Relaxed structures: Hf6HgBi2

In Hf6HgBi2, a fraction x of the Bi atoms was replaced by Pb. Every composition used one cell of 9 atoms with 2 of these sites, and the atoms and the lattice relaxed.

Hf6HgBi2 (P-62m), relaxed in HISS:
{"group": "P-62m", "cell": {"a": 7.732, "c": 3.916}, "sites": [["Bi", "2d", "1/3", "2/3", 0.5], ["Hf", "3f", 0, 0.4015, 0], ["Hf", "3g", 0, 0.7504, 0.5], ["Hg", "1a", 0, 0, 0]]}

Hf6HgBiPb (P-6), relaxed in PBEsol:
{"group": "P-6", "cell": {"a": 7.771, "c": 3.787}, "sites": [["Bi", "1f", "2/3", "1/3", 0.5], ["Hf", "3j", 0.0002, 0.398, 0], ["Hf", "3k", 0.003, 0.7448, 0.5], ["Hg", "1a", 0, 0, 0], ["Pb", "1d", "1/3", "2/3", 0.5]]}

Hf6HgBiPb (P-6), relaxed in r2SCAN+rVV10:
{"group": "P-6", "cell": {"a": 7.779, "c": 3.817}, "sites": [["Bi", "1f", "2/3", "1/3", 0.5], ["Hf", "3j", 0.0005, 0.3993, 0], ["Hf", "3k", 0.0029, 0.7461, 0.5], ["Hg", "1a", 0, 0, 0], ["Pb", "1d", "1/3", "2/3", 0.5]]}

Hf6HgBiPb (P-6), relaxed in HSE06:
{"group": "P-6", "cell": {"a": 7.797, "c": 3.866}, "sites": [["Bi", "1f", "2/3", "1/3", 0.5], ["Hf", "3j", 0.0009, 0.4001, 0], ["Hf", "3k", 0.0027, 0.748, 0.5], ["Hg", "1a", 0, 0, 0], ["Pb", "1d", "1/3", "2/3", 0.5]]}

Hf6HgBiPb (P-6), relaxed in HISS:
{"group": "P-6", "cell": {"a": 7.766, "c": 3.875}, "sites": [["Bi", "1f", "2/3", "1/3", 0.5], ["Hf", "3j", 0.0009, 0.4008, 0], ["Hf", "3k", 0.0025, 0.749, 0.5], ["Hg", "1a", 0, 0, 0], ["Pb", "1d", "1/3", "2/3", 0.5]]}

Hf6HgPb2 (P-62m), relaxed in PBEsol:
{"group": "P-62m", "cell": {"a": 7.808, "c": 3.738}, "sites": [["Hf", "3f", 0, 0.3954, 0], ["Hf", "3g", 0, 0.7393, 0.5], ["Hg", "1a", 0, 0, 0], ["Pb", "2d", "1/3", "2/3", 0.5]]}

Hf6HgPb2 (P-62m), relaxed in r2SCAN+rVV10:
{"group": "P-62m", "cell": {"a": 7.817, "c": 3.766}, "sites": [["Hf", "3f", 0, 0.3967, 0], ["Hf", "3g", 0, 0.7407, 0.5], ["Hg", "1a", 0, 0, 0], ["Pb", "2d", "1/3", "2/3", 0.5]]}

Hf6HgPb2 (P-62m), relaxed in HSE06:
{"group": "P-62m", "cell": {"a": 7.837, "c": 3.816}, "sites": [["Hf", "3f", 0, 0.3973, 0], ["Hf", "3g", 0, 0.7426, 0.5], ["Hg", "1a", 0, 0, 0], ["Pb", "2d", "1/3", "2/3", 0.5]]}

Hf6HgPb2 (P-62m), relaxed in HISS:
{"group": "P-62m", "cell": {"a": 7.801, "c": 3.83}, "sites": [["Hf", "3f", 0, 0.3982, 0], ["Hf", "3g", 0, 0.7445, 0.5], ["Hg", "1a", 0, 0, 0], ["Pb", "2d", "1/3", "2/3", 0.5]]}
